Computed properties of Ca2OBr2 (Cmmm)

Ca2OBr2 was modelled from Ba2OBr2 (Cmmm; itself a randomly generated crystal) by replacing Ba by Ca.

We optimised the atoms and lattice with plane-wave PBE in VASP, keeping the symmetry. We then ran the hybrid HSE06@PBE (GPAW) on the result. For comparison we relaxed it with the machine-learned potential SevenNet-0.

Computing times, on virtual CPUs of a shared server
Method | k-points | One run
PBE (VASP) | 5×5×7 | not given
HSE06@PBE (GPAW) | 3×3×4 | 1.7 min on 2 CPUs
SevenNet-0 | n/a | under 1 s on 1 CPU
One run is the wall time to compute the 5-atom cell from scratch, at fixed geometry with those k-points, plus any analysis of its bands, orbitals and charges, which differs between methods.

A machine-learned potential finds that this structure, once disturbed, distorts and gains at least 214 meV per atom. The formation energy's elemental references include the Br2 molecule.

Property | Method and value
Band gap (eV) | PBE gives 3.31, HSE06@PBE gives 4.52
Formation energy (eV/atom) | PBE gives −2.248, SevenNet-0 gives −2.277
Volume per atom (Å³) | PBE gives 24.13, SevenNet-0 gives 23.58
Harmonic-mean electron mass (m_e) | PBE gives 0.341
Harmonic-mean hole mass (m_e) | PBE gives 1.08

In PBE the gap is indirect; the valence edge is mainly O p and Br p; the conduction edge is mainly Ca s and Br s.

At 0 K, SevenNet-0 finds it unstable, with imaginary vibration at the zone centre (down to 47i cm⁻¹).

The crystal is orthorhombic (Cmmm). Its primitive cell in fractional coordinates:
a, b, c = 6.808, 6.808, 3.423 Å; α, β, γ = 90°, 90°, 130.49°
O 0.5 0.5 0
Br 0.168 0.832 0
Br 0.832 0.168 0
Ca 0.6247 0.3753 0.5
Ca 0.3753 0.6247 0.5

Ca has 6 Br at 3.08 to 3.37 and 2 O at 2.30 Å.